Relaxed structures: Fm-3m HoN(100) on Pmc21 AlInN2(010) [wurtzite (10-10)]

3 cells of HoN(100) on 2 of AlInN2(010), with [011] along [100]; the film is strained by +4.5% and −4.0% in the plane and −0.1% along its normal. The learned potential PET-MAD placed the film on the substrate, for up to three pairs of terminations. DFT then relaxed up to 6 Å on each side of the interface, with the rest of the substrate held and the rest of the film rigid, and the same atoms of each slab alone.

The interface (16 Al, 30 Ho, 16 In and 62 N atoms), relaxed in r2SCAN+rVV10:
124
Lattice="3.288 0 0 0 10.7364 0 0 0 60.48" pbc="T T F"
N 3.288 3.134 7.71
N 3.288 8.502 7.71
In 3.286 5.17 7.869
In 3.286 10.538 7.869
Al 1.645 2.661 8.493
Al 1.645 8.029 8.493
N 1.642 0.783 8.732
N 1.642 6.151 8.732
N 1.643 3.475 10.258
N 1.643 8.843 10.258
Al 1.644 5.346 10.473
Al 1.644 10.714 10.473
N 3.287 0.509 11.288
N 3.287 5.878 11.288
In 3.287 2.694 11.353
In 3.287 8.062 11.353
In 0 5.364 13.383
In 0 10.732 13.383
N 0 3.183 13.463
N 0 8.551 13.463
Al 1.644 2.673 14.326
Al 1.644 8.041 14.326
N 1.644 0.796 14.479
N 1.644 6.165 14.479
N 1.644 3.481 16.023
N 1.644 8.849 16.023
Al 1.644 5.357 16.175
Al 1.644 10.725 16.175
N 0 0.499 17.038
N 0 5.867 17.038
In 0 2.68 17.118
In 0 8.048 17.118
In 0 5.364 19.145
In 0 10.732 19.145
N 0 3.183 19.225
N 0 8.551 19.225
Al 1.644 2.673 20.088
Al 1.644 8.041 20.088
N 1.644 0.796 20.241
N 1.644 6.165 20.241
N 1.644 3.481 21.785
N 1.644 8.849 21.785
Al 1.644 5.357 21.937
Al 1.644 10.725 21.937
N 0 0.499 22.801
N 0 5.867 22.801
In 0 2.68 22.88
In 0 8.048 22.88
In 3.284 5.37 24.913
In 0.001 10.732 24.889
N 0.005 3.205 25.028
N 0.002 8.541 24.96
Al 1.646 7.99 25.801
Al 1.649 2.722 25.9
N 1.645 0.843 25.951
N 1.639 6.122 26.016
N 1.653 8.862 27.423
Al 1.644 10.69 27.569
N 1.657 3.473 27.723
Al 1.634 5.464 27.805
N 3.286 0.277 28.527
N 3.273 6.117 28.632
In 0.013 8.273 28.581
In 0.019 2.421 28.679
Ho 1.704 10.592 30.668
Ho 1.706 6.671 30.768
N 0.054 8.701 30.794
N 0.063 1.768 30.959
Ho 1.702 3.448 31.192
N 0.071 5.054 31.223
Ho 0.06 8.721 33.162
N 1.705 10.523 33.17
Ho 0.06 1.533 33.325
N 1.706 6.961 33.293
N 1.705 3.328 33.409
Ho 0.06 5.231 33.417
N 0.061 1.576 35.737
Ho 1.705 3.366 35.737
N 0.061 5.155 35.737
Ho 1.705 6.944 35.737
N 0.061 8.734 35.737
Ho 1.705 10.523 35.737
Ho 0.061 1.576 38.158
N 1.705 3.366 38.158
Ho 0.061 5.155 38.158
N 1.705 6.944 38.158
Ho 0.061 8.734 38.158
N 1.705 10.523 38.158
N 0.061 1.576 40.579
Ho 1.705 3.366 40.579
N 0.061 5.155 40.579
Ho 1.705 6.944 40.579
N 0.061 8.734 40.579
Ho 1.705 10.523 40.579
Ho 0.061 1.576 43
N 1.705 3.366 43
Ho 0.061 5.155 43
N 1.705 6.944 43
Ho 0.061 8.734 43
N 1.705 10.523 43
N 0.061 1.576 45.421
Ho 1.705 3.366 45.421
N 0.061 5.155 45.421
Ho 1.705 6.944 45.421
N 0.061 8.734 45.421
Ho 1.705 10.523 45.421
Ho 0.061 1.576 47.841
N 1.705 3.366 47.841
Ho 0.061 5.155 47.841
N 1.705 6.944 47.841
Ho 0.061 8.734 47.841
N 1.705 10.523 47.841
N 0.057 1.576 50.318
Ho 1.709 3.365 50.301
N 0.057 5.154 50.318
Ho 1.709 6.944 50.301
N 0.057 8.733 50.318
Ho 1.709 10.523 50.301
N 1.701 3.362 52.643
N 1.701 6.941 52.643
N 1.701 10.52 52.643
Ho 0.061 1.573 52.685
Ho 0.061 5.152 52.685
Ho 0.061 8.731 52.685

The strained slab of Fm-3m HoN(100) alone (30 Ho and 30 N atoms), relaxed in r2SCAN+rVV10:
60
Lattice="3.288 0 0 0 10.7364 0 0 0 35.84" pbc="T T F"
Ho 1.707 3.377 7.109
Ho 1.707 6.955 7.109
Ho 1.707 10.534 7.109
N 0.06 1.587 7.15
N 0.06 5.165 7.15
N 0.06 8.744 7.15
N 1.706 3.376 9.435
N 1.706 6.955 9.435
N 1.706 10.534 9.435
Ho 0.063 1.587 9.456
Ho 0.063 5.166 9.456
Ho 0.063 8.745 9.456
N 0.062 1.587 11.869
Ho 1.706 3.376 11.869
N 0.062 5.166 11.869
Ho 1.706 6.955 11.869
N 0.062 8.745 11.869
Ho 1.706 10.534 11.869
Ho 0.062 1.587 14.29
N 1.706 3.376 14.29
Ho 0.062 5.166 14.29
N 1.706 6.955 14.29
Ho 0.062 8.745 14.29
N 1.706 10.534 14.29
N 0.062 1.587 16.711
Ho 1.706 3.376 16.711
N 0.062 5.166 16.711
Ho 1.706 6.955 16.711
N 0.062 8.745 16.711
Ho 1.706 10.534 16.711
Ho 0.062 1.587 19.132
N 1.706 3.376 19.132
Ho 0.062 5.166 19.132
N 1.706 6.955 19.132
Ho 0.062 8.745 19.132
N 1.706 10.534 19.132
N 0.062 1.587 21.553
Ho 1.706 3.376 21.553
N 0.062 5.166 21.553
Ho 1.706 6.955 21.553
N 0.062 8.745 21.553
Ho 1.706 10.534 21.553
Ho 0.062 1.587 23.974
N 1.706 3.376 23.974
Ho 0.062 5.166 23.974
N 1.706 6.955 23.974
Ho 0.062 8.745 23.974
N 1.706 10.534 23.974
N 0.058 1.586 26.45
Ho 1.71 3.376 26.433
N 0.058 5.165 26.45
Ho 1.71 6.955 26.433
N 0.058 8.744 26.45
Ho 1.71 10.533 26.433
Ho 0.062 1.584 28.817
N 1.702 3.373 28.775
Ho 0.062 5.163 28.817
N 1.702 6.952 28.775
Ho 0.062 8.742 28.817
N 1.702 10.531 28.775
